Relaxed structures: Fm-3m Au(110) on Pnma P2O5(100)

3 cells of Au(110) on 1 of P2O5(100), with [1-1-2] along [010]; the film is strained by −0.4% and −2.9% in the plane and +2.8% along its normal. The learned potential PET-MAD placed the film on the substrate, for up to three pairs of terminations. DFT then relaxed up to 6 Å on each side of the interface, with the rest of the substrate held and the rest of the film rigid, and the same atoms of each slab alone.

The interface (24 Au, 40 O and 16 P atoms), relaxed in r2SCAN+rVV10:
80
Lattice="4.8876 0 0 0 7.0947 0 0 0 44.8" pbc="T T F"
O 3.651 6.561 6.814
P 3.666 5.934 8.107
O 0.006 4.971 8.389
O 2.451 4.96 8.406
O 3.665 2.228 8.514
P 1.223 4.912 9.397
O 3.667 6.874 9.392
P 3.665 1.339 9.65
O 1.217 3.374 9.748
O 1.219 5.878 10.471
O 0.008 1.429 10.64
O 2.433 1.428 10.639
P 1.22 2.371 10.958
O 3.665 4.155 11.309
O 1.221 2.894 12.315
P 3.666 4.648 12.677
O 2.451 5.58 13.025
O 4.88 5.58 13.025
O 3.666 1.127 13.108
O 3.666 3.616 13.856
P 1.222 5.626 14.005
P 3.666 2.079 14.189
O 1.222 0.069 14.338
O 1.222 4.675 15.086
O 0.007 2.033 15.169
O 2.437 2.033 15.169
P 1.222 1.107 15.51
O 3.666 6.475 15.838
O 1.222 0.62 16.879
P 3.666 5.988 17.208
O 2.451 5.062 17.548
O 4.88 5.062 17.548
O 3.666 2.42 17.631
O 3.666 7.026 18.379
P 1.222 5.016 18.528
P 3.666 1.468 18.712
O 1.222 3.479 18.861
O 1.222 5.967 19.61
O 0.007 1.515 19.693
O 2.437 1.515 19.693
P 1.222 2.446 20.041
O 3.671 4.179 20.374
O 1.22 2.944 21.409
P 3.656 4.717 21.727
O 2.443 5.666 22.019
O 4.864 5.665 22.049
O 3.665 1.229 22.222
O 3.624 3.729 22.949
P 1.222 5.769 23.018
O 1.236 0.243 23.237
P 3.682 2.193 23.298
O 0.067 2.192 24.228
O 1.233 4.894 24.166
O 2.506 2.078 24.351
P 1.227 1.162 24.538
O 1.123 0.464 25.796
Au 1.006 4.173 27.729
Au 4.24 1.832 27.757
Au 2.702 6.521 27.755
Au 1.814 1.815 29.099
Au 3.449 4.18 29.079
Au 0.221 6.542 29.102
Au 4.268 1.822 30.662
Au 1.007 4.186 30.655
Au 2.635 6.552 30.655
Au 1.823 1.824 32.107
Au 3.449 4.189 32.102
Au 0.188 6.553 32.108
Au 4.264 1.824 33.619
Au 1.005 4.189 33.619
Au 2.634 6.554 33.619
Au 1.82 1.825 35.092
Au 3.45 4.19 35.092
Au 0.191 6.554 35.092
Au 4.265 1.819 36.679
Au 1.006 4.184 36.679
Au 2.636 6.549 36.679
Au 1.823 1.818 38.024
Au 3.452 4.183 38.024
Au 0.194 6.547 38.024

The slab of Pnma P2O5(100) alone (40 O and 16 P atoms), relaxed in r2SCAN+rVV10:
56
Lattice="4.8876 0 0 0 7.0947 0 0 0 33.6" pbc="T T F"
O 3.651 6.561 7.256
P 3.666 5.934 8.549
O 0.006 4.971 8.831
O 2.451 4.96 8.848
O 3.665 2.228 8.956
P 1.223 4.912 9.839
O 3.667 6.874 9.833
P 3.665 1.339 10.092
O 1.217 3.374 10.19
O 1.219 5.878 10.913
O 0.008 1.429 11.082
O 2.433 1.428 11.081
P 1.22 2.371 11.4
O 3.665 4.155 11.75
O 1.221 2.894 12.757
P 3.666 4.648 13.119
O 3.666 1.127 13.55
O 2.451 5.58 13.467
O 4.88 5.58 13.467
O 3.666 3.616 14.298
P 1.222 5.626 14.447
P 3.666 2.079 14.631
O 1.222 0.069 14.78
O 1.222 4.675 15.528
O 0.007 2.033 15.611
O 2.437 2.033 15.611
P 1.222 1.107 15.952
O 3.666 6.475 16.28
O 1.222 0.62 17.321
P 3.666 5.988 17.649
O 2.451 5.062 17.99
O 4.88 5.062 17.99
O 3.666 2.42 18.073
O 3.666 7.026 18.821
P 1.222 5.016 18.97
P 3.666 1.468 19.154
O 1.222 3.479 19.303
O 0.007 1.515 20.134
O 2.437 1.515 20.134
O 1.222 5.967 20.051
P 1.222 2.446 20.484
O 3.656 4.191 20.837
O 1.22 2.941 21.852
P 3.663 4.713 22.195
O 2.454 5.661 22.525
O 4.879 5.658 22.504
O 3.653 1.212 22.685
O 3.679 3.713 23.407
P 1.214 5.746 23.502
O 1.205 0.21 23.764
P 3.642 2.176 23.761
O 1.208 4.85 24.633
O 2.394 2.154 24.723
O 4.835 2.089 24.792
P 1.205 1.155 25.049
O 1.25 0.525 26.339

The strained slab of Fm-3m Au(110) alone (24 Au atoms), relaxed in r2SCAN+rVV10:
24
Lattice="4.8876 0 0 0 7.0947 0 0 0 24" pbc="T T F"
Au 4.233 1.857 6.884
Au 0.974 4.222 6.884
Au 2.604 6.587 6.884
Au 1.789 1.857 8.22
Au 3.418 4.222 8.22
Au 0.16 6.587 8.22
Au 4.232 1.857 9.794
Au 0.974 4.222 9.794
Au 2.603 6.587 9.794
Au 1.788 1.858 11.24
Au 3.418 4.223 11.24
Au 0.159 6.588 11.24
Au 4.232 1.859 12.759
Au 0.974 4.224 12.759
Au 2.603 6.589 12.759
Au 1.789 1.86 14.232
Au 3.418 4.225 14.232
Au 0.16 6.59 14.232
Au 4.233 1.854 15.819
Au 0.975 4.219 15.819
Au 2.604 6.584 15.819
Au 1.791 1.853 17.163
Au 3.421 4.218 17.163
Au 0.162 6.583 17.163
